Relaxed structures: P63/mmc ZrNi3(10-10) on P63/mmc La(0001)

5 cells of ZrNi3(10-10) on 9 of La(0001), with [1-21-6] along [5-4-10]; the film is strained by +0.2% and −2.2% in the plane and +1.2% along its normal. The learned potential PET-MAD placed the film on the substrate, for up to three pairs of terminations. DFT then relaxed up to 6 Å on each side of the interface, with the rest of the substrate held and the rest of the film rigid, and the same atoms of each slab alone.

The interface (36 La, 90 Ni and 30 Zr atoms), relaxed in r2SCAN+rVV10:
156
Lattice="-1.8751 9.7435 0 -11.2508 0 0 0 0 38.4" pbc="T T F"
La -11.247 2.159 7.652
La -7.496 2.159 7.652
La -3.746 2.159 7.652
La -9.372 5.407 7.652
La -5.621 5.407 7.652
La -1.871 5.407 7.652
La -11.247 8.655 7.652
La -7.496 8.655 7.652
La -3.746 8.655 7.652
La -9.364 3.236 10.421
La -5.613 3.236 10.421
La -1.863 3.236 10.421
La -11.239 6.484 10.421
La -7.489 6.484 10.421
La -3.738 6.484 10.421
La -13.114 9.732 10.421
La -9.364 9.732 10.421
La -5.613 9.732 10.421
La -3.464 2.125 13.382
La -11.063 2.299 13.385
La -1.634 5.39 13.443
La -9.182 5.549 13.429
La -7.244 8.681 13.422
La -3.547 8.715 13.439
La -7.279 2.19 13.528
La -5.434 5.42 13.454
La -11.003 8.683 13.461
La -10.114 0.594 16.067
La -4.433 3.835 16.116
La -2.595 7.077 16.069
La -6.265 0.73 16.313
La -8.307 3.699 16.299
La -2.512 0.435 16.593
La -0.81 3.924 16.605
La -6.304 6.835 16.563
La -10.16 7.288 16.55
Ni -9.159 0.642 18.444
Ni -0.508 1.67 18.439
Ni -2.871 2.643 18.442
Ni -5.466 3.664 18.449
Ni -10.228 5.513 18.512
Ni -1.325 6.498 18.469
Ni -3.925 7.551 18.463
Ni -6.272 8.549 18.517
Ni -8.762 9.41 18.542
Ni -7.734 4.65 18.552
Ni -7.314 2.156 19.036
Ni -5.801 6.05 19.245
Ni -10.704 8 19.241
Ni -2.44 0.203 19.341
Ni -0.944 4.101 19.346
Zr -3.377 5.083 19.347
Zr -1.878 8.971 19.337
Zr -4.867 1.23 19.398
Zr -9.763 3.077 19.392
Zr -8.253 7.028 19.464
Zr -8.059 0.239 20.824
Zr -6.575 4.066 20.829
Zr -1.691 2.15 20.863
Zr -11.432 6.066 20.863
Zr -5.074 7.981 20.863
Ni -10.503 1.164 21.049
Ni -2.627 7.024 21.024
Ni -4.131 3.14 21.052
Ni -9.002 5.058 21.058
Ni -7.507 8.99 21.061
Ni -3.743 0.724 21.712
Ni -6.005 1.634 21.731
Ni -8.632 2.669 21.73
Ni -10.893 3.579 21.711
Ni -2.248 4.625 21.705
Ni -4.513 5.525 21.708
Ni -7.117 6.556 21.731
Ni -9.393 7.492 21.73
Ni -11.997 8.522 21.705
Ni -3.01 9.421 21.704
Ni -9.361 0.715 23.134
Ni -0.392 1.63 23.138
Ni -2.994 2.672 23.139
Ni -5.276 3.588 23.136
Ni -7.86 4.611 23.138
Ni -10.143 5.529 23.14
Ni -1.493 6.569 23.131
Ni -3.766 7.477 23.131
Ni -6.369 8.517 23.141
Ni -8.653 9.436 23.138
Ni -4.881 1.176 23.846
Ni -9.756 3.125 23.846
Ni -3.381 5.073 23.846
Ni -8.256 7.022 23.846
Ni -1.881 8.971 23.846
Zr -2.443 0.203 23.965
Zr -7.318 2.152 23.965
Zr -0.943 4.101 23.965
Zr -5.818 6.049 23.965
Zr -10.693 7.998 23.965
Zr -10.507 1.176 25.489
Zr -4.131 3.125 25.489
Zr -9.007 5.074 25.489
Zr -2.631 7.022 25.489
Zr -7.507 8.971 25.489
Ni -8.069 0.203 25.607
Ni -1.693 2.152 25.607
Ni -6.569 4.101 25.607
Ni -11.444 6.049 25.607
Ni -5.069 7.998 25.607
Ni -3.578 0.657 26.317
Ni -6.184 1.697 26.317
Ni -8.453 2.606 26.317
Ni -11.06 3.646 26.317
Ni -2.078 4.554 26.317
Ni -4.684 5.595 26.317
Ni -6.953 6.503 26.317
Ni -9.56 7.543 26.317
Ni -11.829 8.452 26.317
Ni -3.184 9.492 26.317
Ni -9.195 0.654 27.726
Ni -0.569 1.701 27.725
Ni -2.819 2.603 27.726
Ni -5.444 3.649 27.725
Ni -7.694 4.551 27.726
Ni -10.319 5.598 27.725
Ni -1.319 6.5 27.726
Ni -3.944 7.547 27.725
Ni -6.194 8.449 27.726
Ni -8.819 9.495 27.725
Ni -2.443 0.203 28.429
Ni -7.318 2.152 28.429
Ni -0.943 4.101 28.429
Ni -5.818 6.049 28.429
Ni -10.694 7.998 28.429
Zr -4.882 1.177 28.591
Zr -9.757 3.126 28.591
Zr -3.382 5.075 28.591
Zr -8.257 7.023 28.591
Zr -1.882 8.972 28.591
Zr -8.07 0.201 30.071
Zr -1.694 2.15 30.071
Zr -6.569 4.099 30.071
Zr -11.445 6.047 30.071
Zr -5.069 7.996 30.071
Ni -10.504 1.178 30.209
Ni -4.129 3.126 30.209
Ni -9.004 5.075 30.209
Ni -2.629 7.024 30.209
Ni -7.504 8.972 30.209
Ni -3.742 0.721 30.816
Ni -6.018 1.63 30.818
Ni -8.617 2.67 30.816
Ni -10.893 3.579 30.818
Ni -2.242 4.618 30.816
Ni -4.518 5.528 30.818
Ni -7.117 6.567 30.816
Ni -9.393 7.476 30.818
Ni -11.992 8.516 30.816
Ni -3.017 9.425 30.818

The strained slab of P63/mmc ZrNi3(10-10) alone (90 Ni and 30 Zr atoms), relaxed in r2SCAN+rVV10:
120
Lattice="-1.8751 9.7435 0 -11.2508 0 0 0 0 25.6" pbc="T T F"
Ni -9.23 0.641 6.654
Ni -0.568 1.681 6.654
Ni -2.854 2.59 6.654
Ni -5.443 3.63 6.654
Ni -7.729 4.538 6.654
Ni -10.319 5.578 6.654
Ni -1.354 6.487 6.654
Ni -3.943 7.527 6.654
Ni -6.229 8.436 6.654
Ni -8.818 9.476 6.654
Ni -2.461 0.186 7.18
Ni -7.336 2.135 7.18
Ni -0.961 4.084 7.18
Ni -5.836 6.033 7.18
Ni -10.712 7.981 7.18
Zr -4.899 1.161 7.493
Zr -9.774 3.11 7.493
Zr -3.399 5.058 7.493
Zr -8.274 7.007 7.493
Zr -1.899 8.956 7.493
Zr -8.086 0.186 8.893
Zr -1.711 2.135 8.893
Zr -6.586 4.084 8.893
Zr -11.461 6.032 8.893
Zr -5.086 7.981 8.893
Ni -10.524 1.161 9.096
Ni -4.148 3.109 9.096
Ni -9.024 5.058 9.096
Ni -2.648 7.007 9.096
Ni -7.524 8.956 9.096
Ni -3.765 0.708 9.809
Ni -6.032 1.614 9.809
Ni -8.64 2.656 9.809
Ni -10.907 3.562 9.809
Ni -2.265 4.605 9.809
Ni -4.532 5.511 9.809
Ni -7.14 6.554 9.809
Ni -9.407 7.46 9.809
Ni -12.016 8.502 9.809
Ni -3.032 9.409 9.809
Ni -9.385 0.704 11.205
Ni -0.412 1.617 11.205
Ni -3.009 2.653 11.205
Ni -5.288 3.566 11.205
Ni -7.885 4.601 11.205
Ni -10.163 5.515 11.205
Ni -1.509 6.55 11.205
Ni -3.788 7.463 11.205
Ni -6.385 8.499 11.205
Ni -8.663 9.412 11.205
Ni -4.899 1.16 11.919
Ni -9.774 3.108 11.919
Ni -3.399 5.057 11.919
Ni -8.274 7.006 11.919
Ni -1.899 8.955 11.919
Zr -2.461 0.187 12.038
Zr -7.336 2.136 12.038
Zr -0.96 4.085 12.038
Zr -5.836 6.033 12.038
Zr -10.711 7.982 12.038
Zr -10.525 1.16 13.562
Zr -4.149 3.109 13.562
Zr -9.025 5.057 13.562
Zr -2.649 7.006 13.562
Zr -7.524 8.955 13.562
Ni -8.087 0.187 13.68
Ni -1.711 2.136 13.68
Ni -6.586 4.084 13.68
Ni -11.462 6.033 13.68
Ni -5.086 7.982 13.68
Ni -3.596 0.641 14.39
Ni -6.202 1.681 14.389
Ni -8.471 2.59 14.39
Ni -11.078 3.63 14.389
Ni -2.096 4.538 14.39
Ni -4.702 5.578 14.389
Ni -6.971 6.487 14.39
Ni -9.578 7.527 14.389
Ni -11.847 8.436 14.39
Ni -3.202 9.476 14.389
Ni -9.213 0.638 15.799
Ni -0.587 1.685 15.798
Ni -2.837 2.587 15.799
Ni -5.462 3.633 15.798
Ni -7.712 4.535 15.799
Ni -10.337 5.582 15.798
Ni -1.337 6.484 15.799
Ni -3.962 7.531 15.798
Ni -6.212 8.433 15.799
Ni -8.837 9.479 15.798
Ni -2.461 0.187 16.502
Ni -7.336 2.136 16.502
Ni -0.961 4.085 16.502
Ni -5.836 6.033 16.502
Ni -10.711 7.982 16.502
Zr -4.9 1.161 16.664
Zr -9.775 3.11 16.664
Zr -3.4 5.058 16.664
Zr -8.275 7.007 16.664
Zr -1.9 8.956 16.664
Zr -8.088 0.185 18.144
Zr -1.712 2.134 18.144
Zr -6.587 4.083 18.144
Zr -11.463 6.031 18.144
Zr -5.087 7.98 18.144
Ni -10.522 1.161 18.282
Ni -4.147 3.11 18.282
Ni -9.022 5.059 18.282
Ni -2.647 7.007 18.282
Ni -7.522 8.956 18.282
Ni -3.76 0.705 18.889
Ni -6.035 1.614 18.89
Ni -8.635 2.654 18.889
Ni -10.911 3.563 18.89
Ni -2.26 4.602 18.889
Ni -4.535 5.512 18.89
Ni -7.135 6.551 18.889
Ni -9.411 7.46 18.89
Ni -12.01 8.5 18.889
Ni -3.035 9.409 18.89

The interface (36 La, 90 Ni and 30 Zr atoms), relaxed in r2SCAN+rVV10:
156
Lattice="-1.8751 9.7435 0 -11.2508 0 0 0 0 38.4" pbc="T T F"
La -11.247 2.159 7.473
La -7.496 2.159 7.473
La -3.746 2.159 7.473
La -9.372 5.407 7.473
La -5.621 5.407 7.473
La -1.871 5.407 7.473
La -11.247 8.655 7.473
La -7.496 8.655 7.473
La -3.746 8.655 7.473
La -9.364 3.236 10.242
La -5.613 3.236 10.242
La -1.863 3.236 10.242
La -11.239 6.484 10.242
La -7.489 6.484 10.242
La -3.738 6.484 10.242
La -13.114 9.732 10.242
La -9.364 9.732 10.242
La -5.613 9.732 10.242
La -3.714 4.124 13.072
La -9.329 0.945 13.182
La -5.68 0.881 13.188
La -11.456 4.297 13.221
La -7.442 4.345 13.206
La -1.792 7.461 13.16
La -2.03 1.097 13.276
La -5.639 7.549 13.282
La -9.291 7.399 13.633
La -9.329 3.446 15.614
La -11.246 0.102 15.744
La -3.458 6.338 15.7
La -5.148 2.978 15.82
La -7.811 0.795 16.95
La -5.397 9.087 16.945
La -1.696 3.091 16.97
La -6.908 5.392 16.973
La -11.265 6.803 16.959
Zr -0.079 0.079 18.948
Ni -7.385 3.032 18.851
Zr -9.83 3.952 18.903
Zr -3.497 5.915 18.924
Zr -8.342 7.899 18.944
Ni -2.514 1.083 18.962
Zr -4.959 2.058 18.963
Ni -1.028 4.972 18.976
Ni -5.911 6.961 18.986
Ni -10.775 8.846 18.968
Ni -9.234 1.501 19.642
Ni -12.636 7.345 19.64
Ni -7.027 0.614 19.671
Ni -0.665 2.573 19.68
Ni -2.874 3.459 19.668
Ni -5.574 4.538 19.652
Ni -7.784 5.429 19.681
Ni -10.405 6.454 19.663
Ni -4.047 8.422 19.652
Ni -6.262 9.321 19.679
Ni -1.389 0.614 21.095
Ni -3.65 1.525 21.105
Ni -6.285 2.568 21.076
Ni -8.523 3.464 21.06
Ni -11.143 4.505 21.089
Ni -2.166 5.419 21.093
Ni -4.774 6.458 21.094
Ni -7.043 7.376 21.117
Ni -9.642 8.401 21.104
Ni -11.905 9.313 21.095
Ni -8.151 1.067 21.815
Ni -1.774 3.018 21.828
Ni -6.655 4.967 21.819
Ni -11.531 6.911 21.811
Ni -5.146 8.862 21.822
Zr -5.714 0.098 21.906
Zr -10.579 2.041 21.887
Zr -4.221 3.992 21.888
Zr -9.095 5.93 21.901
Zr -2.714 7.886 21.884
Zr -7.402 3.017 23.442
Zr -1.025 4.967 23.447
Zr -10.777 8.861 23.449
Ni -0.087 0.093 23.544
Zr -2.523 1.069 23.453
Ni -4.962 2.045 23.548
Ni -9.84 3.988 23.549
Ni -3.462 5.939 23.545
Zr -5.899 6.916 23.452
Ni -8.339 7.887 23.546
Ni -6.844 0.55 24.257
Ni -9.456 1.586 24.257
Ni -11.72 2.499 24.257
Ni -3.081 3.535 24.257
Ni -5.344 4.447 24.257
Ni -7.956 5.484 24.257
Ni -10.219 6.396 24.257
Ni -1.58 7.432 24.257
Ni -3.844 8.345 24.257
Ni -6.456 9.381 24.257
Ni -1.219 0.551 25.672
Ni -3.831 1.587 25.672
Ni -6.094 2.5 25.672
Ni -8.706 3.536 25.672
Ni -10.969 4.449 25.672
Ni -2.331 5.485 25.672
Ni -4.594 6.397 25.672
Ni -7.206 7.433 25.672
Ni -9.469 8.346 25.672
Ni -12.082 9.382 25.672
Ni -5.712 0.095 26.382
Ni -10.587 2.043 26.382
Ni -4.212 3.992 26.382
Ni -9.087 5.941 26.382
Ni -2.712 7.89 26.382
Zr -8.15 1.069 26.48
Zr -1.774 3.018 26.48
Zr -6.65 4.966 26.48
Zr -11.525 6.915 26.48
Zr -5.15 8.864 26.48
Zr -0.088 0.096 28.059
Ni -2.526 1.07 28.11
Zr -4.963 2.045 28.059
Ni -7.401 3.019 28.11
Zr -9.839 3.993 28.059
Ni -1.026 4.967 28.11
Zr -3.463 5.942 28.059
Ni -5.901 6.916 28.11
Zr -8.338 7.891 28.059
Ni -10.776 8.865 28.11
Ni -6.995 0.607 28.822
Ni -9.305 1.535 28.823
Ni -0.619 2.555 28.822
Ni -2.929 3.483 28.823
Ni -5.495 4.504 28.822
Ni -7.804 5.432 28.823
Ni -10.37 6.453 28.822
Ni -1.429 7.381 28.823
Ni -3.995 8.402 28.822
Ni -6.304 9.329 28.823
Ni -1.41 0.626 30.281
Ni -3.638 1.517 30.282
Ni -6.285 2.575 30.281
Ni -8.513 3.466 30.282
Ni -11.161 4.524 30.281
Ni -2.138 5.415 30.282
Ni -4.785 6.473 30.281
Ni -7.013 7.363 30.282
Ni -9.66 8.421 30.281
Ni -11.889 9.312 30.282
Ni -8.149 1.072 30.859
Ni -1.773 3.021 30.859
Ni -6.649 4.97 30.859
Ni -11.524 6.918 30.859
Ni -5.149 8.867 30.859
Zr -5.712 0.099 31.025
Zr -10.587 2.048 31.025
Zr -4.212 3.997 31.025
Zr -9.087 5.945 31.025
Zr -2.712 7.894 31.025

The strained slab of P63/mmc ZrNi3(10-10) alone (90 Ni and 30 Zr atoms), relaxed in r2SCAN+rVV10:
120
Lattice="-1.8751 9.7435 0 -11.2508 0 0 0 0 25.6" pbc="T T F"
Zr -0.046 0.105 6.736
Zr -4.921 2.054 6.736
Zr -9.796 4.002 6.736
Zr -3.421 5.951 6.736
Zr -8.296 7.9 6.736
Ni -2.483 1.078 6.925
Ni -7.359 3.027 6.925
Ni -0.983 4.976 6.925
Ni -5.859 6.924 6.925
Ni -10.734 8.873 6.925
Ni -6.992 0.634 7.489
Ni -9.226 1.523 7.489
Ni -0.616 2.582 7.489
Ni -2.851 3.471 7.489
Ni -5.491 4.531 7.489
Ni -7.726 5.42 7.489
Ni -10.367 6.48 7.489
Ni -12.602 7.369 7.489
Ni -3.991 8.428 7.489
Ni -6.226 9.318 7.489
Ni -1.326 0.613 8.953
Ni -3.642 1.542 8.953
Ni -6.202 2.562 8.953
Ni -8.517 3.491 8.953
Ni -11.077 4.51 8.953
Ni -2.142 5.44 8.953
Ni -4.701 6.459 8.953
Ni -7.017 7.388 8.953
Ni -9.577 8.408 8.953
Ni -11.892 9.337 8.953
Zr -5.672 0.103 9.709
Ni -8.109 1.078 9.665
Zr -10.547 2.052 9.709
Ni -1.734 3.026 9.664
Zr -4.171 4.001 9.709
Ni -6.609 4.975 9.664
Zr -9.047 5.95 9.709
Ni -11.485 6.924 9.664
Zr -2.671 7.898 9.709
Ni -5.109 8.872 9.664
Zr -2.484 1.077 11.285
Zr -7.359 3.026 11.285
Zr -0.984 4.975 11.284
Zr -5.859 6.923 11.284
Zr -10.735 8.872 11.284
Ni -0.046 0.103 11.382
Ni -4.922 2.052 11.382
Ni -9.797 4 11.382
Ni -3.421 5.949 11.382
Ni -8.297 7.898 11.382
Ni -6.803 0.559 12.093
Ni -9.415 1.595 12.093
Ni -11.679 2.508 12.093
Ni -3.04 3.544 12.093
Ni -5.303 4.456 12.093
Ni -7.915 5.492 12.093
Ni -10.179 6.405 12.093
Ni -1.54 7.441 12.093
Ni -3.803 8.354 12.093
Ni -6.415 9.39 12.093
Ni -1.178 0.56 13.507
Ni -3.79 1.596 13.508
Ni -6.053 2.509 13.507
Ni -8.666 3.545 13.508
Ni -10.929 4.457 13.507
Ni -2.29 5.494 13.508
Ni -4.553 6.406 13.507
Ni -7.166 7.442 13.508
Ni -9.428 8.355 13.507
Ni -12.041 9.391 13.508
Ni -5.671 0.104 14.218
Ni -10.547 2.052 14.218
Ni -4.171 4.001 14.218
Ni -9.047 5.95 14.218
Ni -2.671 7.899 14.218
Zr -8.109 1.078 14.315
Zr -1.734 3.027 14.315
Zr -6.609 4.975 14.315
Zr -11.484 6.924 14.315
Zr -5.109 8.873 14.315
Zr -0.047 0.105 15.895
Ni -2.485 1.079 15.946
Zr -4.923 2.054 15.895
Ni -7.36 3.028 15.946
Zr -9.798 4.002 15.895
Ni -0.985 4.976 15.946
Zr -3.422 5.951 15.895
Ni -5.86 6.925 15.946
Zr -8.298 7.9 15.895
Ni -10.736 8.874 15.946
Ni -6.954 0.616 16.658
Ni -9.264 1.544 16.659
Ni -0.579 2.564 16.658
Ni -2.888 3.492 16.659
Ni -5.454 4.513 16.658
Ni -7.764 5.441 16.659
Ni -10.329 6.462 16.658
Ni -12.639 7.39 16.659
Ni -3.954 8.41 16.658
Ni -6.264 9.338 16.659
Ni -1.369 0.635 18.117
Ni -3.597 1.526 18.118
Ni -6.244 2.584 18.117
Ni -8.473 3.475 18.118
Ni -11.12 4.533 18.117
Ni -2.097 5.423 18.118
Ni -4.744 6.481 18.117
Ni -6.973 7.372 18.118
Ni -9.62 8.43 18.117
Ni -11.848 9.321 18.118
Ni -8.108 1.081 18.694
Ni -1.733 3.03 18.694
Ni -6.608 4.979 18.694
Ni -11.483 6.927 18.694
Ni -5.108 8.876 18.694
Zr -5.671 0.108 18.861
Zr -10.546 2.057 18.861
Zr -4.171 4.005 18.861
Zr -9.046 5.954 18.861
Zr -2.671 7.903 18.861
